Relaxed point defects in Ga4As3P (P-43m)

Each is one defect in a periodic cell, named by the atoms that it adds and removes. Nearby atoms may have rearranged, and its site needn't be the most stable one. Unless it was free, the lattice is the bulk crystal's, which may come from another functional.

One P vacancy (As18Ga24P5, charge -3), relaxed in r2SCAN:
47
Lattice="-5.612 -5.612 5.612 -5.612 5.612 5.612 -5.612 0 -11.224" pbc="T T T"
Ga -6.779 -0.776 -10.046
Ga -7.075 1.459 -6.997
As -8.514 2.958 -5.669
As -8.515 -2.94 -5.571
P -5.673 -0.003 -5.64
Ga -10.064 -4.785 -4.427
Ga -12.574 -1.435 -4.256
Ga -7.055 -1.43 -4.284
Ga -4.257 1.352 -4.266
Ga -9.866 1.466 -4.262
As -11.169 -2.928 -2.898
As -13.969 -0.006 -2.854
As -2.833 -0.008 -2.855
As -11.277 2.947 -2.903
As -5.627 -2.813 -2.812
As -8.442 0.014 -2.848
Ga -9.869 -1.414 -1.438
Ga -4.21 -1.389 -1.395
Ga -6.984 1.342 -1.388
Ga -12.597 1.449 -1.447
Ga -9.846 4.217 -1.393
As -8.415 -2.798 -0.006
P -11.228 0 -0.036
P -5.6 -0.001 0.025
As -8.415 2.776 -0.005
Ga -12.616 -1.389 1.385
Ga -6.957 -1.415 1.431
Ga -9.846 1.343 1.38
Ga -4.235 1.453 1.436
Ga -6.984 4.219 1.383
As -11.203 -2.814 2.801
As -13.997 -0.011 2.843
As -8.387 0.015 2.838
As -2.863 0.002 2.846
As -5.658 -2.934 2.886
As -5.557 2.946 2.891
Ga -4.253 -1.439 4.246
Ga -9.777 -1.428 4.273
Ga -12.574 1.353 4.255
Ga -6.966 1.467 4.254
Ga -6.771 -4.785 4.425
As -8.314 -2.934 5.557
P -11.159 -0.001 5.629
P -5.609 0.004 5.606
As -8.315 2.96 5.663
Ga -9.752 1.453 6.99
Ga -10.057 -0.777 10.044

One P vacancy (As18Ga24P5, charge +1), loosely relaxed in r2SCAN:
47
Lattice="-5.612 -5.612 5.612 -5.612 5.612 5.612 -5.612 0 -11.224" pbc="T T T"
As -8.466 0.037 -8.363
Ga -6.943 1.426 -7.034
Ga -9.854 -1.386 -6.916
As -8.384 -2.847 -5.641
P -11.236 0.008 -5.593
P -5.627 0.001 -5.636
As -8.375 2.842 -5.629
Ga -9.82 -4.576 -4.586
Ga -9.782 1.372 -4.295
Ga -4.254 1.379 -4.274
Ga -12.56 -1.4 -4.193
Ga -6.984 -1.395 -4.241
Ga -12.897 3.927 -3.911
As -11.133 -2.976 -2.995
As -13.997 0 -2.772
As -8.397 -0.003 -2.831
As -2.843 -0.04 -2.84
As -11.108 2.806 -2.807
Ga -9.829 -1.45 -1.479
Ga -12.537 1.384 -1.404
Ga -6.99 1.396 -1.394
Ga -9.786 4.296 -1.368
Ga -4.276 -1.341 -1.342
Ga -15.44 -1.025 -1.024
As -8.415 -2.815 -0.024
P -11.184 -0.05 -0.049
P -5.626 0.056 0.034
As -8.399 2.817 0.004
Ga -9.828 1.36 1.34
Ga -12.542 -1.405 1.384
Ga -7.013 -1.358 1.354
Ga -6.949 4.208 1.4
Ga -4.287 1.447 1.461
As -11.181 -2.813 2.811
As -5.567 -2.779 2.776
As -13.994 -0.01 2.754
As -8.397 0.025 2.809
As -11.196 2.808 2.793
As -5.552 2.979 2.984
Ga -7.303 -3.925 3.94
Ga -9.852 -1.336 4.228
Ga -12.603 1.398 4.196
Ga -6.947 1.405 4.227
P -11.255 0 5.602
As -8.46 2.775 5.593
As -8.461 -2.758 5.673
Ga -9.848 1.301 6.999

One P vacancy (As18Ga24P5, charge -1), loosely relaxed in r2SCAN:
47
Lattice="-5.612 -5.612 5.612 -5.612 5.612 5.612 -5.612 0 -11.224" pbc="T T T"
Ga -6.959 1.378 -7.088
As -8.359 -2.81 -5.687
P -5.597 -0.002 -5.654
As -8.336 2.819 -5.657
Ga -9.718 -4.614 -4.658
Ga -6.992 -1.37 -4.274
Ga -9.833 1.447 -4.287
Ga -12.556 -1.424 -4.241
Ga -4.232 1.368 -4.238
As -11.109 -3.008 -3.037
As -11.246 3.034 -3.049
As -13.943 0.01 -2.819
As -8.422 0.022 -2.847
As -2.867 -0.017 -2.77
As -5.577 2.789 -2.783
Ga -9.83 -1.465 -1.495
Ga -12.513 1.503 -1.54
Ga -9.824 4.247 -1.454
Ga -4.305 -1.4 -1.369
Ga -6.995 1.352 -1.344
Ga -15.326 -0.974 -1.014
P -11.193 -0.003 -0.115
As -8.414 -2.817 -0.007
As -8.416 2.824 -0.005
P -5.637 0 0.102
Ga -1.508 -0.986 1.021
Ga -9.834 1.349 1.333
Ga -12.523 -1.405 1.358
Ga -7.006 4.248 1.444
Ga -6.997 -1.464 1.485
Ga -4.316 1.506 1.529
As -13.962 -0.02 2.758
As -8.407 0.023 2.835
As -2.887 0.007 2.812
As -11.25 2.789 2.773
As -5.721 -3.008 3.026
As -5.588 3.031 3.036
Ga -4.279 -1.427 4.232
Ga -12.597 1.368 4.227
Ga -9.838 -1.367 4.265
Ga -6.999 1.448 4.279
Ga -7.11 -4.617 4.654
P -11.234 0 5.644
P -5.611 0.011 5.608
As -8.497 2.821 5.648
As -8.469 -2.807 5.673
Ga -9.872 1.379 7.083

One P vacancy (As18Ga24P5, charge -2, atomic moments summing to 0.6 μB), loosely relaxed in r2SCAN:
47
Lattice="-5.612 -5.612 5.612 -5.612 5.612 5.612 -5.612 0 -11.224" pbc="T T T"
Ga -7.012 1.416 -7.044
As -8.423 2.888 -5.668
As -8.438 -2.878 -5.626
P -5.634 -0.005 -5.645
Ga -9.894 -4.696 -4.556
Ga -12.566 -1.427 -4.25
Ga -7.022 -1.402 -4.278
Ga -9.846 1.456 -4.275
Ga -4.245 1.362 -4.25
As -11.14 -2.965 -2.967
As -11.259 2.987 -2.974
As -13.956 0.001 -2.839
As -8.433 0.016 -2.848
As -2.848 -0.014 -2.813
Ga -9.854 -1.437 -1.464
Ga -12.556 1.475 -1.492
Ga -4.258 -1.39 -1.379
Ga -6.989 1.347 -1.369
Ga -9.836 4.231 -1.424
Ga -15.492 -0.889 -1.09
P -11.211 0.004 -0.072
As -8.416 -2.807 -0.006
As -8.414 2.801 -0.006
P -5.62 0.004 0.063
Ga -1.34 -0.889 1.09
Ga -12.573 -1.391 1.369
Ga -9.837 1.348 1.359
Ga -6.993 4.233 1.414
Ga -6.975 -1.439 1.456
Ga -4.274 1.479 1.483
As -11.202 -2.815 2.812
As -13.983 -0.014 2.801
As -8.398 0.015 2.838
As -2.874 0.003 2.831
As -11.241 2.795 2.789
As -5.687 -2.969 2.955
As -5.575 2.986 2.964
Ga -4.264 -1.431 4.242
Ga -12.587 1.363 4.24
Ga -9.809 -1.402 4.268
Ga -6.986 1.455 4.268
Ga -6.938 -4.691 4.548
As -8.391 -2.872 5.614
P -11.197 -0.002 5.635
P -5.609 0.009 5.607
As -8.407 2.892 5.659
Ga -9.816 1.414 7.036

One P vacancy (As18Ga24P5, charge -4, atomic moments summing to 0.6 μB), relaxed in r2SCAN:
47
Lattice="-5.612 -5.612 5.612 -5.612 5.612 5.612 -5.612 0 -11.224" pbc="T T T"
Ga -6.684 -0.869 -10.145
Ga -7.055 1.437 -7.009
As -8.495 2.907 -5.665
As -8.508 -2.897 -5.573
P -5.64 0.003 -5.636
Ga -10.153 -4.696 -4.506
Ga -7.036 -1.417 -4.292
Ga -12.605 -1.391 -4.227
Ga -4.225 1.342 -4.248
Ga -9.857 1.444 -4.248
As -11.182 -2.879 -2.876
As -11.278 2.897 -2.879
As -5.624 -2.809 -2.811
As -14.034 -0.026 -2.792
As -8.43 0.003 -2.83
As -2.782 0.019 -2.808
Ga -9.888 -1.399 -1.417
Ga -4.193 -1.392 -1.398
Ga -12.617 1.434 -1.43
Ga -6.976 1.35 -1.388
Ga -9.846 4.213 -1.408
As -8.415 -2.787 -0.006
P -11.243 0 -0.012
P -5.59 -0.001 0.005
As -8.414 2.78 -0.006
Ga -12.638 -1.394 1.389
Ga -6.941 -1.402 1.411
Ga -9.852 1.352 1.378
Ga -4.215 1.438 1.418
Ga -6.983 4.214 1.398
As -11.204 -2.811 2.799
As -14.046 0.019 2.798
As -8.401 0.002 2.819
As -2.799 -0.02 2.784
As -5.643 -2.885 2.866
As -5.555 2.895 2.868
Ga -4.224 -1.394 4.218
Ga -12.602 1.346 4.237
Ga -6.975 1.444 4.239
Ga -9.796 -1.417 4.282
Ga -6.68 -4.698 4.506
As -8.321 -2.893 5.561
P -11.191 0.005 5.624
P -5.609 0.003 5.606
As -8.335 2.91 5.654
Ga -9.771 1.433 7.001
Ga -10.151 -0.873 10.143

One As vacancy (As17Ga24P6, charge -3), relaxed in r2SCAN:
47
Lattice="-5.612 -5.612 5.612 -5.612 5.612 5.612 -5.612 0 -11.224" pbc="T T T"
Ga -6.976 -1.293 -9.818
As -8.312 0.174 -8.375
Ga -6.747 2.016 -7.211
Ga -9.74 -1.299 -6.998
As -8.358 -2.799 -5.65
P -5.631 0.141 -5.702
As -8.476 2.817 -5.577
P -11.204 -5.474 -5.527
P -11.24 -0.133 -5.533
Ga -6.977 -1.292 -4.316
Ga -9.857 1.314 -4.223
Ga -4.233 1.374 -4.238
Ga -10.088 -3.6 -4.013
Ga -12.348 -1.968 -4.011
As -13.922 -0.153 -2.844
As -8.524 -0.159 -2.773
As -2.804 -0.027 -2.809
As -11.223 2.806 -2.809
As -5.687 2.8 -2.823
Ga -10.102 -1.965 -1.592
Ga -4.226 -1.426 -1.377
Ga -12.587 1.316 -1.393
Ga -7.062 1.301 -1.424
Ga -9.858 4.319 -1.409
Ga -15.471 -1.291 -1.3
P -11.201 -0.125 -0.08
As -8.392 -2.817 0.03
P -5.623 -0.021 -0.006
As -8.448 2.803 -0.041
Ga -9.877 1.321 1.314
Ga -6.966 -1.408 1.396
Ga -12.704 -1.297 1.385
Ga -4.22 1.367 1.358
Ga -6.993 4.184 1.375
As -5.535 -2.811 2.82
As -8.416 0.001 2.803
As -14.133 0.172 2.761
As -11.232 2.802 2.762
As -5.601 2.8 2.847
Ga -6.989 -4.239 4.236
Ga -9.864 -1.41 4.213
Ga -6.952 1.319 4.298
Ga -12.612 1.369 4.251
As -8.439 -2.818 5.579
P -11.21 -0.021 5.612
As -8.385 2.802 5.649
Ga -9.773 1.301 7.032

One As vacancy (As17Ga24P6, charge +1), loosely relaxed in r2SCAN:
47
Lattice="-5.612 -5.612 5.612 -5.612 5.612 5.612 -5.612 0 -11.224" pbc="T T T"
Ga -7.219 1.143 -6.749
As -8.435 -2.742 -5.635
P -11.201 0.005 -5.572
P -5.579 -0.013 -5.579
As -8.394 2.868 -5.597
Ga -9.611 -4.475 -4.486
Ga -7 -1.373 -4.183
Ga -9.818 1.393 -4.245
Ga -12.592 4.203 -4.235
Ga -12.236 -1.417 -3.873
As -13.997 0.002 -2.804
As -8.448 0.003 -2.809
As -2.805 0.039 -2.809
As -11.221 2.802 -2.809
Ga -10.201 -1.411 -1.731
Ga -4.241 -1.358 -1.405
Ga -12.625 1.394 -1.371
Ga -7.005 1.383 -1.37
Ga -9.857 4.204 -1.377
Ga -7.005 -4.195 -1.347
As -8.582 -2.737 -0.168
P -11.242 0.008 -0.039
P -5.606 0.015 -0.015
As -8.409 2.821 0.014
Ga -7.058 -1.368 1.288
Ga -4.219 1.422 1.343
Ga -9.821 -4.172 1.368
Ga -12.523 -1.36 1.403
Ga -9.831 1.358 1.353
Ga -6.979 4.254 1.402
As -5.653 -2.799 2.75
As -14.018 -0.017 2.841
As -8.416 -0.012 2.805
As -2.819 -0.011 2.768
As -11.22 2.784 2.797
As -5.618 2.782 2.814
As -11.179 -2.796 2.859
Ga -7.014 -4.176 4.241
Ga -4.312 -1.36 4.206
Ga -9.774 -1.366 4.321
Ga -7.003 1.354 4.262
P -11.227 0.017 5.624
As -8.427 2.821 5.596
P -5.648 5.592 5.574
As -8.248 -2.737 5.775
Ga -9.825 1.38 6.981
Ga -9.834 -1.375 9.793

One As vacancy (As17Ga24P6, charge -1), relaxed in r2SCAN:
47
Lattice="-5.612 -5.612 5.612 -5.612 5.612 5.612 -5.612 0 -11.224" pbc="T T T"
Ga -6.948 -1.315 -9.845
As -8.165 0.247 -8.392
Ga -9.675 -1.246 -7.085
Ga -6.592 1.812 -6.874
As -8.411 -2.793 -5.691
P -11.152 -0.027 -5.667
P -5.628 0.028 -5.551
As -8.423 2.816 -5.537
Ga -10.249 -3.797 -4.353
Ga -12.16 -1.792 -4.353
Ga -7.06 -1.373 -4.226
Ga -9.84 1.318 -4.198
Ga -4.246 1.365 -4.168
As -13.813 -0.225 -2.902
As -5.638 -2.813 -2.801
As -2.805 -0.043 -2.809
As -11.224 2.806 -2.807
As -5.73 2.803 -2.795
As -8.633 -0.224 -2.716
Ga -7.058 -4.217 -1.357
Ga -15.386 -1.373 -1.386
Ga -4.235 -1.411 -1.359
Ga -12.606 1.319 -1.414
Ga -7.096 1.27 -1.388
Ga -9.887 4.299 -1.379
Ga -10.283 -1.784 -1.259
P -5.595 -0.002 0.008
As -8.449 2.807 -0.035
As -8.446 -2.814 0.07
P -11.29 -0.02 0.053
Ga -6.946 -1.394 1.394
Ga -9.857 1.372 1.368
Ga -4.161 1.392 1.358
Ga -6.984 4.198 1.356
Ga -12.772 -1.241 1.468
As -5.489 -2.814 2.792
As -8.416 -0.01 2.804
As -14.278 0.246 2.78
As -5.584 2.797 2.8
Ga -6.975 -4.251 4.164
Ga -9.884 -1.395 4.216
Ga -6.974 1.368 4.244
As -8.385 -2.818 5.54
P -11.237 -0.003 5.6
As -8.384 2.806 5.642
Ga -9.736 1.267 6.995
P -11.209 0.023 11.159

One As vacancy (As17Ga24P6, charge -2, atomic moments summing to 0.6 μB), relaxed in r2SCAN:
47
Lattice="-5.612 -5.612 5.612 -5.612 5.612 5.612 -5.612 0 -11.224" pbc="T T T"
Ga -6.957 -1.305 -9.837
As -8.235 0.209 -8.388
Ga -9.709 -1.272 -7.045
Ga -6.656 1.891 -7.025
As -8.388 -2.798 -5.675
P -11.199 -5.534 -5.609
P -11.195 -0.075 -5.605
P -5.636 0.085 -5.62
As -8.445 2.816 -5.553
Ga -7.027 -1.338 -4.268
Ga -10.184 -3.723 -4.203
Ga -12.233 -1.86 -4.198
Ga -9.848 1.321 -4.212
Ga -4.239 1.37 -4.201
As -13.859 -0.19 -2.875
As -5.632 -2.809 -2.823
As -2.804 -0.034 -2.809
As -11.223 2.808 -2.808
As -5.71 2.799 -2.806
As -8.586 -0.193 -2.743
Ga -7.03 -4.231 -1.359
Ga -10.213 -1.851 -1.407
Ga -4.229 -1.418 -1.367
Ga -12.596 1.323 -1.404
Ga -7.083 1.281 -1.405
Ga -9.879 4.308 -1.388
Ga -15.42 -1.337 -1.349
As -8.421 -2.815 0.049
P -11.248 -0.067 -0.008
P -5.607 -0.012 0
As -8.451 2.805 -0.037
Ga -9.869 1.351 1.347
Ga -6.957 -1.401 1.394
Ga -12.738 -1.268 1.433
Ga -4.189 1.38 1.357
Ga -6.989 4.192 1.364
As -5.511 -2.814 2.804
As -8.417 -0.002 2.803
As -14.21 0.208 2.775
As -5.589 2.8 2.82
Ga -6.981 -4.245 4.199
Ga -9.874 -1.402 4.215
Ga -6.961 1.347 4.265
As -8.409 -2.816 5.56
P -11.224 -0.013 5.608
As -8.382 2.804 5.644
Ga -9.751 1.281 7.015

One As vacancy (As17Ga24P6, charge -4, atomic moments summing to 0.6 μB), relaxed in r2SCAN:
47
Lattice="-5.612 -5.612 5.612 -5.612 5.612 5.612 -5.612 0 -11.224" pbc="T T T"
Ga -6.978 -1.32 -9.839
As -8.327 0.117 -8.387
Ga -6.654 1.921 -7.316
Ga -9.761 -1.312 -6.985
P -5.632 0.09 -5.675
P -11.203 -5.525 -5.554
As -8.429 -2.815 -5.587
P -11.231 -0.079 -5.552
As -8.407 2.8 -5.637
Ga -6.995 -1.312 -4.3
Ga -9.824 1.362 -4.255
Ga -4.231 1.372 -4.259
Ga -10.187 -3.696 -3.905
Ga -12.261 -1.877 -3.92
As -13.934 -0.107 -2.834
As -8.511 -0.112 -2.782
As -2.803 -0.016 -2.809
As -11.223 2.803 -2.808
As -5.656 2.805 -2.822
Ga -10.19 -1.871 -1.682
Ga -4.231 -1.416 -1.383
Ga -7.04 1.313 -1.431
Ga -12.62 1.366 -1.359
Ga -9.856 4.293 -1.388
Ga -15.451 -1.31 -1.316
P -11.214 -0.075 -0.061
As -8.436 -2.791 -0.025
P -5.621 -0.02 -0.005
As -8.431 2.792 -0.026
Ga -9.888 1.335 1.331
Ga -6.995 -1.419 1.378
Ga -12.683 -1.311 1.374
Ga -4.204 1.356 1.357
Ga -6.988 4.194 1.377
As -5.565 -2.804 2.817
As -8.417 0.008 2.804
As -14.118 0.116 2.771
As -11.239 2.799 2.783
As -5.593 2.799 2.826
Ga -9.836 -1.421 4.232
Ga -6.988 -4.24 4.255
Ga -6.942 1.335 4.279
Ga -12.629 1.357 4.251
As -8.395 -2.795 5.632
P -11.21 -0.02 5.613
As -8.402 2.792 5.632
Ga -9.793 1.314 7.04

One Ga vacancy (As18Ga23P6, charge -3), loosely relaxed in r2SCAN:
47
Lattice="-5.612 -5.612 5.612 -5.612 5.612 5.612 -5.612 0 -11.224" pbc="T T T"
As -8.385 -0.001 -8.414
Ga -6.911 1.481 -7.062
Ga -9.749 -1.417 -6.928
P -11.213 -0.008 -5.611
P -5.616 0.011 -5.636
As -8.402 2.82 -5.618
P -11.136 -5.541 -5.544
As -8.581 -2.937 -5.428
Ga -7.044 -1.407 -4.328
Ga -4.242 1.381 -4.259
Ga -9.839 1.395 -4.233
Ga -12.519 -1.422 -4.141
As -11.018 -2.942 -2.966
As -5.64 -2.805 -2.817
As -14.012 -0.003 -2.788
As -8.418 -0.011 -2.805
As -2.809 0.004 -2.814
As -11.231 2.82 -2.801
Ga -9.783 4.307 -1.451
Ga -9.936 -1.407 -1.423
Ga -4.237 -1.399 -1.399
Ga -6.994 1.375 -1.388
Ga -12.671 1.479 -1.308
As -8.416 -2.798 -0.022
P -11.249 0.011 0.001
P -5.605 -0.005 -0.004
As -8.426 2.811 -0.014
Ga -6.984 -1.399 1.379
Ga -12.678 -1.297 1.449
Ga -9.866 1.381 1.365
Ga -4.203 1.365 1.38
Ga -6.989 4.22 1.375
As -14.18 0.178 2.667
As -11.229 -2.795 2.802
As -5.6 -2.803 2.829
As -8.418 -0.001 2.803
As -5.599 2.796 2.799
Ga -12.658 1.302 4.181
Ga -6.976 1.37 4.241
Ga -6.933 -4.306 4.277
Ga -9.831 -1.4 4.251
Ga -4.279 4.275 4.279
As -8.377 -2.809 5.623
P -11.22 -0.004 5.612
As -8.416 2.802 5.611
Ga -6.931 4.281 6.926
Ga -9.835 1.369 7.008

One Ga vacancy (As18Ga23P6, charge -2, atomic moments summing to 0.6 μB), loosely relaxed in r2SCAN:
47
Lattice="-5.612 -5.612 5.612 -5.612 5.612 5.612 -5.612 0 -11.224" pbc="T T T"
As -8.399 -0.031 -8.387
Ga -6.949 1.465 -7.039
Ga -9.79 -1.459 -6.9
P -11.16 -5.528 -5.559
P -11.213 -0.024 -5.594
P -5.644 0.021 -5.619
As -8.436 2.824 -5.631
As -8.507 -2.988 -5.42
Ga -7.029 -1.415 -4.293
Ga -4.246 1.389 -4.25
Ga -12.52 -1.456 -4.153
Ga -9.834 1.383 -4.23
As -11.033 -2.979 -2.921
As -5.605 -2.789 -2.817
As -14.009 -0.022 -2.795
As -8.416 -0.015 -2.804
As -2.818 0.003 -2.819
As -11.238 2.824 -2.826
Ga -9.868 4.33 -1.453
Ga -9.914 -1.421 -1.424
Ga -4.229 -1.383 -1.384
Ga -6.997 1.382 -1.394
Ga -12.64 1.448 -1.342
As -8.431 2.848 -0.051
As -8.417 -2.785 -0.001
P -11.219 0.016 -0.03
P -5.608 0.006 -0.002
Ga -1.333 -1.322 1.308
Ga -6.973 -1.388 1.388
Ga -12.654 -1.303 1.359
Ga -9.851 1.392 1.353
Ga -4.207 1.357 1.396
Ga -6.993 4.229 1.367
As -14.087 0.176 2.713
As -11.25 -2.772 2.792
As -5.603 -2.819 2.828
As -8.414 0.007 2.798
As -5.61 2.798 2.795
Ga -9.834 -1.392 4.245
Ga -12.605 1.388 4.222
Ga -6.974 1.367 4.244
Ga -6.958 -4.301 4.264
Ga -4.307 4.286 4.268
As -8.392 -2.816 5.618
P -11.22 0.003 5.607
As -8.413 2.804 5.611
Ga -9.821 1.371 7.005

One interstitial P atom (As18Ga24P7, charge +1), loosely relaxed in r2SCAN:
49
Lattice="-5.612 -5.612 5.612 -5.612 5.612 5.612 -5.612 0 -11.224" pbc="T T T"
As -8.417 -0.028 -8.388
Ga -7.034 1.516 -7.098
Ga -9.822 -1.377 -6.921
P -5.442 0.368 -5.785
As -8.553 -3.134 -5.646
P -11.226 0.008 -5.6
As -8.449 2.81 -5.609
Ga -6.909 -0.59 -4.326
Ga -9.954 -4.432 -4.161
Ga -9.912 1.439 -4.222
As -11.206 -2.79 -2.9
As -2.833 -0.026 -2.813
As -11.316 2.788 -2.777
As -5.619 2.802 -2.772
As -8.494 0.122 -2.728
Ga -12.615 1.189 -1.465
Ga -9.807 -1.488 -1.397
Ga -4.29 -1.374 -1.393
Ga -6.995 1.425 -1.302
Ga -9.936 4.173 -1.302
As -8.305 -2.786 0.008
P -11.192 -0.113 -0.027
P -5.613 -0.004 0.019
As -8.468 2.78 0.075
P -12.06 2.884 0.86
Ga -9.74 -4.1 1.422
Ga -12.595 -1.419 1.374
Ga -6.883 -1.415 1.426
Ga -9.757 1.184 1.4
Ga -4.239 1.347 1.413
Ga -7.012 4.174 1.433
As -14.069 -0.129 2.841
As -5.646 2.745 2.829
As -5.559 -2.869 2.878
As -8.36 -0.136 2.858
As -11.187 2.477 2.957
Ga -7.016 1.339 4.244
Ga -4.281 4.187 4.228
Ga -7.015 -4.291 4.252
Ga -9.853 -1.431 4.289
Ga -12.689 1.181 4.341
As -8.422 -2.873 5.624
As -8.495 2.753 5.591
P -5.687 5.508 5.611
P -11.238 -0.094 5.684
Ga -6.986 -1.406 6.911
Ga -9.86 1.317 7.01
Ga -7.078 4.169 6.982
As -8.449 -0.13 8.355

One interstitial P atom (As18Ga24P7, charge +3), loosely relaxed in r2SCAN:
49
Lattice="-5.612 -5.612 5.612 -5.612 5.612 5.612 -5.612 0 -11.224" pbc="T T T"
As -8.422 -0.039 -8.399
Ga -7.026 1.402 -7.029
P -5.512 0.135 -5.713
As -8.376 -2.842 -5.577
As -8.408 2.818 -5.608
Ga -10.112 -4.373 -4.367
Ga -6.857 -1.128 -4.355
Ga -9.849 1.392 -4.253
P -8.157 -3.096 -3.116
As -11.23 -2.796 -2.838
As -14.004 -0.009 -2.773
As -8.398 0.016 -2.825
As -2.84 -0.046 -2.832
As -11.209 2.828 -2.816
Ga -9.815 -1.389 -1.386
Ga -12.524 1.336 -1.383
Ga -6.965 1.387 -1.375
Ga -9.848 4.247 -1.38
Ga -4.261 -1.33 -1.321
As -8.368 -2.789 0.019
P -11.168 -0.017 -0.032
P -5.618 0.026 0.018
As -8.41 2.823 -0.028
Ga -12.516 -1.393 1.309
Ga -9.814 1.34 1.329
Ga -9.806 -4.195 1.4
Ga -6.94 -1.353 1.408
Ga -4.223 1.364 1.391
Ga -6.987 4.176 1.414
As -13.964 0.038 2.739
As -11.21 -2.791 2.811
As -5.607 -2.831 2.844
As -8.418 -0.007 2.807
As -11.256 2.772 2.765
As -5.604 2.761 2.81
Ga -7.041 -4.258 4.206
Ga -9.794 -1.419 4.242
Ga -7.002 1.38 4.224
Ga -4.218 4.185 4.197
Ga -4.307 -1.325 4.267
Ga -12.462 1.265 4.478
P -5.725 5.476 5.503
As -8.397 -2.84 5.629
P -5.638 0.038 5.63
As -8.471 2.77 5.587
P -11.118 -0.115 5.725
Ga -7.002 -1.352 6.958
Ga -9.816 1.375 7.045
Ga -7.054 4.177 6.984

One interstitial P atom (As18Ga24P7, charge -1), loosely relaxed in r2SCAN:
49
Lattice="-5.612 -5.612 5.612 -5.612 5.612 5.612 -5.612 0 -11.224" pbc="T T T"
As -8.298 -0.059 -8.511
Ga -6.875 1.337 -7.057
Ga -9.789 -1.307 -7.03
Ga -9.722 3.977 -7.048
As -8.304 -2.677 -5.638
P -11.214 -0.012 -5.612
P -5.511 0.023 -5.617
As -8.313 2.671 -5.614
P -11.631 -4.65 -5.158
Ga -9.698 -3.975 -4.189
Ga -12.619 -1.341 -4.207
Ga -6.887 -1.318 -4.23
Ga -9.805 1.322 -4.235
Ga -4.152 1.361 -4.199
Ga -12.653 3.841 -4.178
As -8.365 -0.004 -2.784
As -11.172 -2.667 -2.725
As -14.074 -0.006 -2.742
As -2.71 0.038 -2.711
As -11.157 2.678 -2.72
Ga -7.044 -4.19 -1.401
Ga -4.17 -1.406 -1.351
Ga -6.95 1.413 -1.395
Ga -9.807 4.232 -1.38
Ga -9.843 -1.28 -1.298
Ga -12.606 1.348 -1.315
P -5.584 -0.004 -0.077
As -8.425 -2.765 0.004
As -8.404 2.799 0.011
P -11.24 0.019 0.075
Ga -6.972 -1.32 1.307
Ga -4.16 1.295 1.279
Ga -12.604 -1.406 1.374
Ga -9.844 1.396 1.392
Ga -6.984 4.188 1.438
As -5.573 -2.687 2.72
As -5.554 2.646 2.705
As -11.2 -2.792 2.783
As -14.046 0.019 2.76
As -8.423 -0.003 2.781
As -11.19 2.822 2.816
Ga -7.048 -3.839 4.188
Ga -9.956 -1.265 4.22
Ga -6.984 1.353 4.221
P -6.048 4.658 5.146
As -8.568 -2.615 5.611
P -11.368 -0.002 5.608
As -8.557 2.586 5.638
Ga -9.981 1.26 7.021

One interstitial P atom (As18Ga24P7, charge -3), loosely relaxed in r2SCAN:
49
Lattice="-5.612 -5.612 5.612 -5.612 5.612 5.612 -5.612 0 -11.224" pbc="T T T"
Ga -6.996 1.371 -7.019
Ga -9.847 4.208 -6.916
As -8.785 -2.69 -5.99
P -5.586 0.008 -5.685
As -8.404 2.755 -5.586
Ga -7.058 -1.469 -4.541
Ga -9.78 -4.21 -4.406
Ga -9.835 1.329 -4.205
Ga -4.259 1.322 -4.198
Ga -12.557 4.215 -4.119
As -11.256 -2.944 -2.965
As -8.372 -0.164 -2.897
As -5.646 2.746 -2.776
As -11.145 2.793 -2.756
As -13.996 -0.004 -2.684
As -2.844 -0.041 -2.708
As -5.512 -2.561 -2.388
Ga -9.745 -1.724 -1.565
Ga -7.045 1.3 -1.387
Ga -9.725 4.294 -1.434
Ga -12.372 1.275 -1.269
Ga -4.187 -1.268 -1.02
P -10.931 -0.398 -0.175
As -8.386 -2.977 -0.012
As -8.393 2.818 0.014
P -5.682 0.111 0.15
P -12.098 1.971 0.886
Ga -12.47 -1.403 1.269
Ga -7.172 -1.35 1.327
Ga -9.947 1.563 1.439
Ga -7.002 4.212 1.444
Ga -4.268 1.457 1.46
As -5.779 -2.761 2.727
As -13.887 0.056 2.701
As -8.555 0.049 2.816
As -2.878 0.005 2.824
As -5.651 2.815 2.909
Ga -6.992 -4.246 4.246
Ga -4.577 -1.214 4.154
Ga -9.885 -1.417 4.263
Ga -12.418 1.357 4.284
Ga -7.138 1.429 4.273
As -8.432 -2.817 5.625
P -5.635 5.569 5.631
P -11.175 -0.063 5.728
P -5.773 0.112 5.653
As -8.397 2.825 5.796
Ga -7.036 -1.371 7.021
Ga -9.848 1.377 7.117

One interstitial P atom (As18Ga24P7, charge +2, atomic moments summing to 0.5 μB), loosely relaxed in r2SCAN:
49
Lattice="-5.612 -5.612 5.612 -5.612 5.612 5.612 -5.612 0 -11.224" pbc="T T T"
Ga -7.037 1.42 -7.031
P -5.523 0.15 -5.71
As -8.364 -2.844 -5.626
P -11.251 0.038 -5.577
As -8.419 2.819 -5.608
Ga -10.108 -4.335 -4.349
Ga -6.876 -1.116 -4.34
Ga -9.853 1.409 -4.232
P -7.948 -3.31 -3.294
As -11.261 -2.797 -2.845
As -14.021 -0.001 -2.776
As -8.398 0.047 -2.828
As -2.846 -0.028 -2.814
As -11.225 2.83 -2.806
Ga -9.754 -1.452 -1.454
Ga -12.52 1.32 -1.388
Ga -6.983 1.403 -1.377
Ga -9.863 4.242 -1.365
Ga -4.26 -1.328 -1.315
P -11.137 -0.05 -0.066
As -8.361 -2.795 0.045
P -5.642 0.023 0.02
As -8.413 2.828 -0.012
Ga -12.508 -1.398 1.292
Ga -9.812 1.326 1.32
Ga -9.812 -4.184 1.403
Ga -1.441 -1.412 1.384
Ga -6.968 -1.347 1.43
Ga -4.244 1.367 1.388
Ga -7.002 4.192 1.428
As -13.956 -0.02 2.737
As -11.215 -2.789 2.812
As -5.619 -2.815 2.846
As -8.425 0.006 2.83
As -2.826 -0.022 2.825
As -11.207 2.771 2.757
As -5.616 2.771 2.82
Ga -7.04 -4.249 4.219
Ga -9.81 -1.412 4.247
Ga -7.006 1.387 4.247
Ga -4.226 4.196 4.206
Ga -4.306 -1.325 4.266
Ga -12.476 1.286 4.49
P -5.719 5.496 5.519
As -8.413 -2.831 5.632
As -8.472 2.787 5.609
P -11.131 -0.104 5.734
Ga -7.018 -1.352 6.974
Ga -9.827 1.385 7.054
